Relaxed point defects in LiNb3O8 (P21/c)

Each is one defect in a periodic cell, named by the atoms that it adds and removes. Nearby atoms may have rearranged, and its site needn't be the most stable one. Unless it was free, the lattice is the bulk crystal's, which may come from another functional.

N in place of one O atom (Li8NNb24O63, atomic moments summing to 0.7 μB), loosely relaxed in r2SCAN:
96
Lattice="7.4916 -5.0249 0.0025 7.4916 5.0249 0.0025 2.9267 0 14.6363" pbc="T T T"
O 2.456 -0.508 0.588
O 9.957 -0.469 0.609
O 6.177 -2.13 0.687
O 6.178 2.894 0.685
Nb 5.288 1.256 1.066
Nb 12.781 1.253 1.064
Li 8.964 -3.803 1.181
Li 8.955 1.231 1.193
O 7.087 0.357 1.437
O 14.58 0.352 1.436
O 3.565 2.129 1.443
O 11.063 2.124 1.445
O 8.585 -2.049 2.277
O 4.729 -0.375 2.277
O 12.224 -0.377 2.279
O 8.58 2.969 2.285
Nb 6.912 -1.277 2.408
Nb 6.91 3.748 2.411
Nb 3.069 -1.322 2.468
Nb 10.563 -1.323 2.484
O 5.854 -2.902 3.148
O 5.848 2.124 3.147
O 2.086 0.348 3.158
O 9.575 0.349 3.162
O 10.622 -2.164 4.164
O 6.855 -0.389 4.168
O 14.346 -0.391 4.174
O 10.623 2.862 4.154
Nb 9.636 -3.839 4.848
Nb 9.636 1.194 4.842
Nb 5.796 1.236 4.904
Nb 13.287 1.237 4.905
O 7.978 -2.888 5.035
O 4.127 0.459 5.031
O 11.617 0.461 5.033
O 7.975 2.139 5.042
O 5.62 -2.158 5.882
O 9.14 -0.382 5.871
O 5.616 2.868 5.881
O 9.134 4.635 5.873
Li 3.754 -1.283 6.132
Li 11.238 -1.287 6.134
Nb 7.416 -1.254 6.244
Nb 7.408 3.772 6.252
O 6.531 0.385 6.629
O 14.021 0.387 6.636
O 10.247 -3.01 6.719
O 10.252 2.03 6.714
O 7.68 -2.009 7.907
O 7.654 3.018 7.925
O 3.898 -0.385 8.002
O 11.398 -0.377 7.998
Nb 10.502 -3.775 8.384
Nb 10.531 1.271 8.373
Li 6.683 1.288 8.506
Li 14.179 1.305 8.513
O 12.307 -2.869 8.743
O 8.782 -4.643 8.762
O 8.793 0.408 8.754
O 12.307 2.162 8.755
O 9.949 -2.13 9.586
O 6.309 -0.455 9.6
O 13.785 -0.442 9.641
O 9.944 2.889 9.592
Nb 4.636 -1.226 9.745
Nb 12.122 -1.249 9.722
Nb 8.297 -1.159 9.772
Nb 8.286 3.827 9.789
O 7.317 -2.857 10.436
O 3.582 0.398 10.458
O 11.059 0.377 10.469
O 7.295 2.166 10.479
O 12.078 -2.116 11.488
O 8.347 -0.349 11.47
O 15.839 -0.344 11.474
O 12.038 2.917 11.485
Nb 14.917 1.368 12.125
Nb 11.037 -3.749 12.235
Nb 11 1.235 12.233
Nb 7.373 1.331 12.17
O 9.378 -2.951 12.358
O 5.708 0.366 12.358
N 13.154 0.396 12.362
O 9.326 2.054 12.372
O 6.864 -2.122 13.169
O 14.336 -2.141 13.213
O 3.342 -0.365 13.197
O 10.79 -0.38 13.233
Li 8.953 3.802 13.441
Li 8.959 -1.218 13.466
Nb 5.13 -1.265 13.555
Nb 12.62 -1.26 13.602
O 11.767 2.095 13.943
O 11.743 -2.927 13.951
O 7.96 0.48 14.047
O 15.456 0.505 14.033

N in place of one O atom (Li8NNb24O63, charge +2, atomic moments summing to 0.7 μB), loosely relaxed in r2SCAN:
96
Lattice="7.4916 -5.0249 0.0025 7.4916 5.0249 0.0025 2.9267 0 14.6363" pbc="T T T"
O 2.475 -0.505 0.57
O 9.962 -0.497 0.608
O 6.188 -2.128 0.698
O 6.179 2.904 0.71
Nb 12.818 1.23 1.058
Nb 5.266 1.278 1.082
Li 8.98 -3.799 1.189
Li 8.925 1.219 1.182
O 14.591 0.358 1.444
O 11.077 2.111 1.436
O 7.072 0.377 1.458
O 3.559 2.155 1.477
O 8.582 -2.019 2.304
O 12.23 -0.359 2.295
O 4.712 -0.34 2.303
O 8.588 2.969 2.286
Nb 3.09 -1.357 2.411
Nb 6.905 -1.264 2.394
Nb 6.922 3.747 2.427
Nb 10.565 -1.283 2.508
O 2.035 0.37 3.075
O 9.584 0.396 3.139
O 5.832 -2.861 3.172
O 5.825 2.155 3.174
O 10.596 -2.123 4.223
O 6.818 -0.351 4.202
O 14.371 -0.356 4.184
O 10.623 2.959 4.169
Nb 9.587 -3.83 4.708
Nb 9.64 1.281 4.807
Nb 13.325 1.257 4.911
O 7.963 -2.855 4.955
O 11.629 0.537 5.01
Nb 5.75 1.356 4.958
O 7.954 2.204 5.031
O 4.032 0.66 5.22
O 9.145 -0.308 5.795
O 1.679 -0.289 5.909
O 5.619 2.97 5.905
O 5.661 -2.144 5.975
Li 3.717 -1.263 6.12
Nb 7.369 -1.122 6.074
Li 11.302 -1.1 6.066
Nb 7.481 3.813 6.279
O 6.516 0.463 6.648
O 14.056 0.411 6.654
O 10.227 2.035 6.715
O 9.519 -2.773 7.214
N 8.415 -2.169 7.542
O 7.702 2.99 7.919
O 3.904 -0.45 7.992
O 11.354 -0.418 7.986
Nb 10.447 1.206 8.353
Li 6.691 1.272 8.498
Nb 10.543 -3.932 8.638
O 12.238 -2.878 8.644
Li 14.127 1.087 8.571
O 8.754 0.315 8.737
O 12.319 2.047 8.722
O 16.251 0.307 8.842
O 6.378 -0.659 9.403
O 13.787 -0.547 9.629
O 9.982 2.828 9.602
O 9.975 -2.18 9.741
Nb 4.681 -1.384 9.682
Nb 12.091 -1.264 9.735
Nb 8.279 3.722 9.837
Nb 8.329 -1.227 9.873
O 7.321 -2.914 10.43
O 3.605 0.355 10.431
O 11.06 0.356 10.451
O 7.291 2.066 10.464
O 12.106 -2.18 11.465
O 8.365 -0.38 11.521
O 15.835 -0.403 11.495
O 12.104 2.857 11.466
Nb 14.861 1.279 12.144
Nb 7.349 1.309 12.205
Nb 11.002 1.251 12.217
Nb 11.029 -3.752 12.288
O 5.707 0.329 12.33
O 9.338 2.034 12.34
O 9.345 -3.016 12.357
O 13.194 0.346 12.355
O 6.875 -2.162 13.166
O 14.346 -2.142 13.203
O 3.353 -0.391 13.172
O 10.836 -0.384 13.189
Li 8.949 -1.234 13.46
Li 8.991 3.779 13.46
Nb 5.161 -1.296 13.551
Nb 12.637 -1.238 13.582
O 11.743 2.103 13.93
O 11.74 -2.905 13.953
O 15.461 0.481 14.037
O 7.957 0.491 14.057

N in place of one O atom (Li16NNb48O127, charge -1), relaxed in r2SCAN:
192
Lattice="7.4916 -10.0498 0.0025 7.4916 10.0498 0.0025 2.9267 0 14.6363" pbc="T T T"
O 9.954 -5.509 0.589
O 2.466 -0.487 0.585
O 9.948 -0.489 0.593
O 9.957 4.536 0.591
O 6.177 -7.154 0.661
O 6.176 -2.14 0.675
O 6.17 2.884 0.673
O 6.163 7.904 0.671
Nb 5.302 -3.785 1.064
Nb 5.28 1.252 1.063
Nb 12.783 1.274 1.081
Nb 5.274 6.272 1.066
Li 8.932 -3.81 1.19
Li 1.461 1.223 1.186
Li 8.951 1.226 1.183
Li 8.955 6.246 1.185
O 7.065 -4.686 1.428
O 3.571 -2.903 1.447
O 11.047 -2.904 1.439
O 14.579 0.34 1.415
O 7.083 0.353 1.424
O 3.565 2.124 1.438
O 11.052 2.125 1.442
O 7.082 5.376 1.423
O 8.583 -7.074 2.27
O 4.727 -5.415 2.279
O 8.571 -2.051 2.269
O 4.731 -0.39 2.268
O 12.22 -0.394 2.269
O 8.572 2.973 2.265
O 4.731 4.632 2.27
O 8.575 7.996 2.259
Nb 6.891 -6.336 2.438
Nb 6.898 -1.277 2.405
Nb 14.39 -1.281 2.399
Nb 6.899 3.748 2.402
Nb 10.547 -6.355 2.485
Nb 3.06 -1.329 2.464
Nb 10.555 -1.326 2.474
Nb 10.549 3.706 2.477
O 5.843 -2.901 3.14
O 13.331 -2.921 3.135
O 2.087 0.349 3.145
O 9.561 0.347 3.145
O 5.847 2.111 3.137
O 13.367 2.117 3.117
O 9.58 -4.672 3.151
O 9.57 5.371 3.151
O 6.875 -5.394 4.16
O 3.118 -2.161 4.154
O 10.613 -2.162 4.156
O 6.853 -0.395 4.166
O 14.334 -0.417 4.156
O 3.136 2.868 4.157
O 10.604 2.86 4.156
O 6.853 4.609 4.165
Nb 9.633 -3.849 4.847
Nb 2.14 1.168 4.847
Nb 9.646 1.175 4.834
Nb 9.61 6.23 4.837
Nb 5.795 -3.785 4.902
Nb 5.802 1.24 4.903
Nb 5.798 6.256 4.899
O 7.983 -7.903 5.028
O 11.608 -4.565 5.041
O 7.973 -2.889 5.039
O 4.126 0.469 5.033
O 11.585 0.456 5.044
Nb 13.298 1.196 4.998
O 7.968 2.12 5.042
O 11.624 5.493 5.035
O 7.951 7.109 5.001
O 13.093 2.929 5.835
O 9.127 -5.411 5.869
O 5.608 -2.15 5.878
O 13.08 -2.188 5.887
O 1.649 -0.378 5.859
O 9.127 -0.391 5.872
O 5.616 2.865 5.882
O 9.142 4.635 5.869
Li 11.238 -6.313 6.128
Li 3.735 -1.283 6.122
Li 11.226 -1.281 6.126
Li 11.228 3.749 6.119
Nb 7.388 -6.288 6.244
Nb 7.408 -1.262 6.249
Nb 7.428 3.759 6.242
Nb 14.839 -1.194 6.262
O 6.535 -4.633 6.633
O 6.524 0.377 6.633
O 6.529 5.39 6.624
O 10.241 -8.02 6.722
O 10.232 -3 6.722
N 13.988 0.408 6.659
O 10.228 2.029 6.726
O 10.224 7.049 6.715
O 7.66 -7.037 7.917
O 7.667 -2.022 7.917
O 7.671 3.002 7.915
O 7.655 8.039 7.942
O 11.377 -5.4 8
O 3.886 -0.377 7.996
O 11.362 -0.377 8.009
O 11.375 4.651 8
Nb 10.49 -3.762 8.383
Nb 3.005 1.263 8.379
Nb 10.486 1.266 8.384
Nb 10.488 6.288 8.377
Li 6.669 -3.738 8.5
Li 6.668 1.288 8.498
Li 6.667 6.32 8.486
Li 14.155 1.305 8.555
O 4.799 -2.868 8.743
O 4.804 2.161 8.749
O 8.773 -4.635 8.771
O 12.288 -2.863 8.757
O 8.764 0.395 8.771
O 16.277 0.397 8.787
O 12.284 2.165 8.758
O 8.771 5.417 8.765
O 9.941 -7.145 9.591
O 6.286 -5.485 9.599
O 9.934 -2.126 9.598
O 6.285 -0.465 9.593
O 13.765 -0.455 9.626
O 9.934 2.905 9.598
O 6.287 4.566 9.59
O 9.944 7.926 9.593
Nb 12.105 -6.258 9.727
Nb 4.61 -1.239 9.726
Nb 12.097 -1.231 9.732
Nb 15.749 -1.209 9.749
Nb 12.102 3.796 9.732
Nb 8.266 -6.22 9.786
Nb 8.263 -1.189 9.788
Nb 8.262 3.837 9.786
O 11.054 -4.627 10.466
O 7.291 -2.864 10.476
O 14.785 -2.87 10.486
O 3.568 0.398 10.462
O 11.047 0.401 10.472
O 7.29 2.163 10.476
O 14.789 2.164 10.487
O 11.049 5.424 10.465
O 8.328 -5.378 11.474
O 4.566 -2.117 11.484
O 12.052 -2.114 11.494
O 8.326 -0.352 11.476
O 15.798 -0.36 11.466
O 4.566 2.911 11.484
O 12.054 2.911 11.49
O 8.325 4.672 11.476
Nb 7.353 -3.708 12.161
Nb 11.005 -3.749 12.227
Nb 3.518 1.276 12.223
Nb 7.354 1.323 12.163
Nb 11.005 1.278 12.233
Nb 14.855 1.29 12.162
Nb 7.354 6.345 12.167
Nb 11.004 6.297 12.231
O 9.335 -8.004 12.353
O 13.171 -4.636 12.362
O 9.33 -2.977 12.359
O 5.682 0.389 12.357
O 13.165 0.391 12.371
O 9.33 2.05 12.361
O 13.171 5.413 12.359
O 9.33 7.071 12.365
O 10.818 -5.381 13.2
O 6.85 -2.123 13.181
O 14.337 -2.123 13.19
O 3.329 -0.357 13.194
O 10.814 -0.355 13.207
O 6.848 2.902 13.184
O 14.341 2.898 13.18
O 10.823 4.669 13.201
Li 8.949 -6.253 13.444
Li 8.955 3.799 13.45
Li 8.949 -1.228 13.451
Li 16.437 -1.219 13.452
Nb 12.619 -6.276 13.572
Nb 5.131 -1.254 13.563
Nb 12.617 -1.254 13.571
Nb 12.637 3.765 13.566
O 11.735 -7.917 13.954
O 7.948 -4.536 14.029
O 11.728 -2.892 13.956
O 7.95 0.487 14.033
O 15.446 0.504 14.043
O 11.731 2.137 13.956
O 7.948 5.505 14.036
O 11.735 7.16 13.954

N in place of one O atom (Li16NNb48O127, charge +1), relaxed in r2SCAN:
192
Lattice="7.4916 -10.0498 0.0025 7.4916 10.0498 0.0025 2.9267 0 14.6363" pbc="T T T"
O 9.964 -5.487 0.583
O 2.462 -0.476 0.631
O 9.947 -0.491 0.611
O 9.96 4.535 0.611
O 6.165 -7.154 0.698
O 6.167 -2.129 0.7
O 6.156 2.863 0.69
O 6.172 7.902 0.666
Nb 5.287 -3.769 1.074
Nb 5.255 1.214 1.087
Nb 12.785 1.25 1.069
Nb 5.281 6.277 1.055
Li 8.94 -3.778 1.183
Li 1.454 1.229 1.178
Li 8.956 1.215 1.189
Li 8.95 6.245 1.193
O 7.082 -4.664 1.442
O 11.057 -2.91 1.449
O 14.588 0.35 1.431
O 7.08 5.357 1.441
O 3.567 -2.902 1.494
O 7.069 0.357 1.45
O 3.546 2.119 1.468
O 11.06 2.117 1.458
O 8.571 -7.067 2.219
O 4.734 -5.415 2.285
O 8.572 -2.034 2.291
O 4.711 -0.384 2.307
O 12.226 -0.397 2.263
O 8.58 2.961 2.278
O 4.723 4.636 2.269
O 8.582 7.993 2.279
Nb 6.905 -6.293 2.424
Nb 10.526 -6.296 2.385
Nb 6.896 -1.274 2.43
Nb 14.388 -1.282 2.392
Nb 6.896 3.701 2.365
Nb 3.036 -1.339 2.507
Nb 10.555 -1.326 2.478
Nb 10.564 3.694 2.467
O 9.544 -4.671 3.15
O 13.331 -2.939 3.148
O 13.355 2.106 3.149
O 5.837 -2.896 3.164
O 9.622 0.353 3.199
O 5.826 2.101 3.173
O 9.586 5.374 3.179
O 2.066 0.329 3.277
O 14.265 -0.476 4.138
O 3.084 2.921 4.142
O 6.832 -5.387 4.175
O 10.615 -2.181 4.157
O 3.107 -2.129 4.22
O 6.849 -0.391 4.19
O 10.632 2.872 4.171
O 6.825 4.595 4.159
Nb 9.607 -3.838 4.846
Nb 2.171 1.37 4.831
Nb 5.763 6.141 4.831
O 7.981 -7.746 4.9
Nb 5.81 -3.771 4.919
Nb 5.772 1.215 4.929
Nb 9.679 1.215 4.874
Nb 13.364 1.227 4.892
Nb 9.687 6.192 4.861
O 11.587 -4.628 5.012
O 7.951 -2.888 5.039
O 7.988 7.151 5.03
O 4.073 0.463 5.122
O 11.683 0.482 5.132
O 7.982 2.116 5.062
O 11.616 5.497 5.076
O 9.126 -5.388 5.888
O 12.96 -2.221 5.905
O 5.645 -2.148 5.909
O 9.172 -0.388 5.886
O 13.126 2.838 5.934
O 5.613 2.852 5.897
O 9.123 4.644 5.887
Li 11.151 -1.272 6.136
O 15.949 0.082 6.066
Li 11.24 -6.297 6.183
Li 3.912 -1.339 6.22
Li 11.276 3.728 6.162
Nb 7.394 -6.277 6.269
Nb 14.698 -1.544 6.278
Nb 7.452 -1.245 6.265
Nb 7.418 3.745 6.262
N 14.596 0.453 6.523
O 6.526 -4.632 6.648
O 6.54 0.379 6.646
O 6.519 5.403 6.599
O 10.228 -8.007 6.743
O 10.235 -3.012 6.711
O 10.249 2.04 6.745
O 10.226 7.088 6.75
O 7.708 -7.018 7.934
O 7.7 -2.02 7.923
O 7.675 3.002 7.925
O 11.394 -5.39 8.015
O 3.881 -0.371 8.008
O 11.432 -0.363 7.999
O 11.391 4.661 8.017
O 7.66 7.945 7.968
Nb 10.502 -3.753 8.386
Nb 3.01 1.266 8.413
Nb 10.523 1.261 8.403
Nb 10.492 6.29 8.402
Li 6.679 -3.729 8.517
Li 6.674 1.287 8.521
Li 14.29 1.302 8.564
Li 6.665 6.268 8.576
O 8.789 -4.617 8.791
O 4.808 -2.857 8.754
O 12.304 -2.864 8.765
O 8.802 0.389 8.776
O 16.292 0.389 8.839
O 4.806 2.164 8.764
O 12.325 2.163 8.763
O 8.781 5.403 8.782
O 9.957 -7.139 9.619
O 6.306 -5.483 9.611
O 9.962 -2.113 9.599
O 6.305 -0.467 9.597
O 13.801 -0.467 9.594
O 9.961 2.898 9.61
O 6.303 4.553 9.609
O 9.953 7.921 9.621
Nb 12.113 -6.252 9.744
Nb 4.63 -1.239 9.745
Nb 12.123 -1.235 9.748
Nb 12.124 3.792 9.739
Nb 8.286 -6.198 9.808
Nb 8.285 -1.186 9.799
Nb 15.769 -1.202 9.819
Nb 8.287 3.826 9.81
O 11.064 -4.622 10.477
O 7.305 -2.858 10.484
O 14.782 -2.875 10.502
O 3.585 0.406 10.47
O 11.072 0.401 10.47
O 7.3 2.151 10.481
O 14.806 2.161 10.482
O 11.068 5.429 10.479
O 8.336 -5.368 11.5
O 4.586 -2.109 11.502
O 12.071 -2.111 11.503
O 8.344 -0.353 11.49
O 15.821 -0.369 11.508
O 4.583 2.916 11.505
O 12.072 2.914 11.502
O 8.341 4.661 11.493
Nb 7.359 -3.693 12.171
Nb 11.01 -3.744 12.237
Nb 3.523 1.27 12.234
Nb 7.364 1.314 12.164
Nb 11.018 1.28 12.237
Nb 14.855 1.324 12.169
Nb 7.364 6.34 12.18
Nb 11.02 6.303 12.238
O 9.34 -8.008 12.366
O 13.178 -4.64 12.361
O 9.337 -2.971 12.371
O 5.691 0.387 12.373
O 13.183 0.386 12.367
O 9.337 2.039 12.376
O 13.182 5.419 12.373
O 9.34 7.065 12.372
O 10.827 -5.377 13.21
O 6.859 -2.119 13.21
O 14.349 -2.136 13.212
O 3.342 -0.353 13.215
O 10.832 -0.35 13.211
O 6.855 2.895 13.194
O 14.351 2.901 13.195
O 10.833 4.675 13.218
Li 16.451 -1.227 13.448
Nb 12.627 -6.285 13.543
Li 8.958 -6.249 13.457
Li 8.966 -1.227 13.46
Li 8.967 3.786 13.451
Nb 12.632 -1.25 13.579
Nb 5.145 -1.245 13.597
Nb 12.635 3.776 13.576
O 11.74 -7.907 13.958
O 11.736 -2.884 13.961
O 15.448 0.49 14.047
O 11.741 2.142 13.961
O 7.958 5.487 14.044
O 11.746 7.17 13.97
O 7.951 -4.53 14.052
O 7.941 0.475 14.056

Ru in place of one Nb atom (Li8Nb23O64Ru, charge -3), loosely relaxed in r2SCAN:
96
Lattice="7.4916 -5.0249 0.0025 7.4916 5.0249 0.0025 2.9267 0 14.6363" pbc="T T T"
O 6.18 -2.189 0.617
O 2.448 -0.488 0.574
O 9.973 -0.492 0.573
O 6.166 2.893 0.676
Nb 12.829 1.168 1.1
Nb 5.256 1.299 1.102
Li 8.971 1.215 1.22
Li 8.967 -3.838 1.252
O 7.103 0.347 1.382
O 14.573 0.312 1.449
O 3.551 2.124 1.438
O 11.1 2.095 1.452
O 8.582 -2.077 2.237
O 4.74 -0.407 2.23
Nb 6.892 -1.304 2.279
O 12.235 -0.423 2.288
O 8.589 2.97 2.269
Nb 3.067 -1.373 2.476
Nb 10.515 -1.279 2.505
Nb 6.878 3.671 2.53
O 2.124 0.359 3.141
O 9.621 0.356 3.134
O 5.889 2.071 3.136
O 5.877 -2.893 3.153
O 6.885 -0.467 4.072
O 10.63 -2.126 4.167
O 14.357 -0.412 4.185
O 10.591 2.911 4.159
Nb 9.716 -3.868 4.847
O 8.038 -2.942 5.044
Nb 9.776 1.082 4.955
O 4.181 0.503 5.062
O 11.693 0.572 5.104
Nb 5.987 1.034 5.099
Nb 13.46 1.502 5.06
O 8.019 2.123 5.062
O 9.016 -0.355 5.795
Ru 7.228 -1.278 5.94
O 5.656 2.858 5.871
O 9.162 4.638 5.873
O 5.312 -2.05 5.997
Li 11.387 -1.317 6.073
Li 3.6 -1.223 6.158
Nb 7.387 3.722 6.186
O 14.071 0.409 6.648
O 10.284 -2.974 6.736
O 6.493 0.424 6.815
O 10.198 2.058 6.8
O 7.644 -1.922 7.815
O 7.655 3.057 7.924
O 3.855 -0.371 8.033
O 11.386 -0.365 8.003
Nb 10.468 -3.747 8.393
Nb 10.492 1.263 8.436
Li 14.111 1.265 8.438
Li 6.699 1.295 8.531
O 8.758 -4.608 8.78
O 12.301 -2.865 8.772
O 8.778 0.436 8.798
O 12.298 2.173 8.792
Nb 8.168 -1.299 9.473
O 9.948 -2.116 9.58
O 6.245 -0.416 9.632
O 13.751 -0.44 9.608
O 9.929 2.92 9.622
Nb 4.591 -1.213 9.745
Nb 12.087 -1.242 9.732
Nb 8.235 3.82 9.781
O 7.288 -2.859 10.476
O 3.549 0.418 10.491
O 11.062 0.408 10.477
O 7.295 2.185 10.502
O 8.287 -0.355 11.395
O 12.053 -2.108 11.501
O 15.8 -0.326 11.462
O 12.047 2.914 11.506
Nb 7.43 1.148 12.113
Nb 14.852 1.338 12.169
Nb 11.007 -3.738 12.262
Nb 11.003 1.251 12.26
O 9.326 -2.964 12.367
O 5.657 0.386 12.372
O 13.183 0.389 12.37
O 9.344 2.06 12.361
O 6.84 -2.109 13.183
O 14.358 -2.135 13.184
O 3.301 -0.357 13.206
O 10.82 -0.369 13.199
Li 8.969 -1.233 13.445
Nb 12.714 -1.295 13.549
Li 8.886 3.747 13.456
Nb 5.109 -1.252 13.564
O 11.731 -2.895 13.963
O 7.967 0.505 14.033
O 15.445 0.482 14.036
O 11.738 2.122 13.971

Ru in place of one Nb atom (Li8Nb23O64Ru, charge -1, atomic moments summing to 1.9 μB), loosely relaxed in r2SCAN:
96
Lattice="7.4916 -5.0249 0.0025 7.4916 5.0249 0.0025 2.9267 0 14.6363" pbc="T T T"
O 2.441 -0.477 0.61
O 9.945 -0.491 0.588
O 6.171 -2.136 0.68
O 6.172 2.89 0.679
Nb 5.299 1.247 1.084
Nb 12.705 1.287 1.102
Li 8.923 -3.785 1.219
Li 8.977 1.243 1.22
O 7.1 0.352 1.423
O 14.566 0.356 1.444
O 3.57 2.114 1.431
O 11.051 2.155 1.47
O 8.571 -2.054 2.258
O 4.744 -0.379 2.274
O 12.219 -0.383 2.279
O 8.569 2.974 2.283
Nb 6.9 -1.286 2.401
Nb 6.895 3.764 2.402
Nb 10.546 -1.343 2.472
Nb 3 -1.195 2.542
O 5.857 -2.918 3.142
O 5.851 2.104 3.142
O 2.111 0.365 3.226
O 9.576 0.353 3.15
O 10.563 -2.167 4.133
O 6.864 -0.409 4.16
O 14.342 -0.421 4.185
O 10.625 2.87 4.173
Nb 9.66 1.201 4.822
Nb 5.791 1.227 4.918
Nb 13.33 1.23 4.914
Ru 9.736 -3.783 4.951
O 4.099 0.461 5.035
O 11.636 0.468 5.024
O 7.987 2.12 5.043
O 7.992 -2.926 5.064
O 5.638 -2.162 5.874
O 9.17 -0.383 5.875
O 5.609 2.846 5.871
O 9.11 4.642 5.871
Li 3.745 -1.281 6.101
Li 11.246 -1.281 6.097
Nb 7.472 -1.295 6.208
Nb 7.464 3.789 6.219
O 6.546 0.352 6.604
O 13.999 0.36 6.649
O 10.19 -2.993 6.735
O 10.255 2.025 6.726
O 7.675 -2.012 7.919
O 7.679 3.009 7.924
O 3.888 -0.382 8
O 11.381 -0.385 8.004
Nb 10.493 -3.773 8.39
Nb 10.497 1.253 8.382
Li 6.679 1.281 8.451
Li 14.169 1.284 8.488
O 12.293 -2.87 8.748
O 8.78 -4.636 8.787
O 8.78 0.39 8.77
O 12.299 2.155 8.758
O 9.94 -2.136 9.598
O 6.289 -0.457 9.597
O 13.777 -0.459 9.603
O 9.947 2.887 9.601
Nb 4.623 -1.239 9.729
Nb 12.112 -1.238 9.729
Nb 8.267 -1.202 9.781
Nb 8.266 3.807 9.765
O 7.298 -2.86 10.491
O 3.567 0.39 10.465
O 11.059 0.391 10.469
O 7.295 2.155 10.49
O 12.059 -2.126 11.486
O 8.327 -0.351 11.468
O 15.806 -0.354 11.467
O 12.062 2.907 11.492
Nb 11.003 -3.755 12.231
Nb 7.355 1.31 12.178
Nb 11.005 1.278 12.227
Nb 14.851 1.296 12.177
O 9.337 -2.974 12.355
O 5.686 0.374 12.367
O 13.171 0.378 12.357
O 9.336 2.055 12.355
O 6.843 -2.122 13.187
O 14.338 -2.123 13.188
O 3.331 -0.363 13.198
O 10.817 -0.356 13.195
Li 8.948 -1.233 13.467
Li 8.943 3.81 13.473
Nb 5.138 -1.26 13.584
Nb 12.617 -1.257 13.568
O 11.732 -2.896 13.95
O 7.964 0.493 14.036
O 15.435 0.51 14.045
O 11.735 2.129 13.956

Ru in place of one Nb atom (Li8Nb23O64Ru, charge +3), loosely relaxed in r2SCAN:
96
Lattice="7.4916 -5.0249 0.0025 7.4916 5.0249 0.0025 2.9267 0 14.6363" pbc="T T T"
O 2.437 -0.469 0.586
O 9.919 -0.489 0.636
O 6.159 -2.121 0.733
O 6.177 2.907 0.677
Li 8.921 -3.749 1.136
Nb 5.287 1.261 1.051
Nb 12.735 1.256 1.062
Li 8.935 1.242 1.164
O 7.072 0.376 1.501
O 14.571 0.402 1.455
O 3.569 2.126 1.469
O 11.042 2.149 1.486
O 8.56 -2.054 2.315
Nb 3.03 -1.221 2.343
O 12.211 -0.356 2.287
O 4.719 -0.349 2.296
O 8.548 2.973 2.294
Nb 6.899 3.778 2.343
Nb 6.895 -1.286 2.413
Nb 10.546 -1.323 2.47
O 5.831 -2.889 3.231
O 9.571 0.337 3.227
O 2.072 0.374 3.194
O 5.8 2.159 3.15
O 10.553 2.924 4.145
O 10.573 -2.137 4.192
O 14.324 -0.429 4.193
O 6.818 -0.425 4.253
Nb 5.805 1.274 4.816
Nb 9.719 1.363 4.777
Nb 9.681 -3.824 4.884
Nb 13.313 1.119 4.875
O 7.937 -2.844 5.124
O 4.124 0.487 5.061
O 11.597 0.452 5.079
O 7.916 2.011 5.135
O 8.896 -0.515 5.848
O 5.715 -2.141 5.919
O 5.638 2.795 5.945
O 9.121 4.623 5.87
Li 11.348 -1.352 6.217
Ru 7.35 -1.28 6.176
Li 3.64 -1.229 6.185
Nb 7.422 3.747 6.306
O 6.517 0.19 6.686
O 14.014 0.373 6.657
O 10.206 1.936 6.708
O 10.213 -2.994 6.751
O 7.697 -1.975 7.712
O 7.696 2.982 7.947
O 3.9 -0.388 7.996
O 11.384 -0.399 8.012
Nb 10.498 -3.771 8.422
Nb 10.477 1.214 8.416
Li 14.11 1.191 8.58
O 8.76 0.338 8.745
Li 6.712 1.321 8.686
O 12.294 2.146 8.718
O 8.773 -4.647 8.767
O 12.3 -2.876 8.767
O 6.359 -0.527 9.503
O 9.922 -2.147 9.598
O 13.806 -0.484 9.628
O 9.962 2.872 9.603
Nb 4.64 -1.26 9.696
Nb 12.129 -1.246 9.747
Nb 8.309 3.833 9.827
Nb 8.298 -1.161 9.916
O 7.285 -2.858 10.417
O 3.59 0.377 10.45
O 11.048 0.391 10.454
O 7.306 2.155 10.481
O 12.06 -2.116 11.501
O 8.387 -0.333 11.541
O 15.844 -0.341 11.506
O 12.079 2.91 11.477
Nb 14.823 1.325 12.13
Nb 10.99 -3.737 12.202
Nb 10.991 1.288 12.212
Nb 7.334 1.391 12.206
O 9.315 -2.968 12.325
O 5.712 0.374 12.326
O 13.175 0.377 12.354
O 9.327 2.072 12.359
O 6.851 -2.124 13.172
O 14.333 -2.095 13.223
O 3.344 -0.341 13.188
O 10.811 -0.331 13.215
Li 8.952 -1.228 13.442
Li 8.967 3.835 13.413
Nb 5.126 -1.255 13.506
Nb 12.579 -1.231 13.586
O 11.722 -2.882 13.942
O 11.737 2.148 13.93
O 7.952 0.487 14.048
O 15.426 0.523 14.04
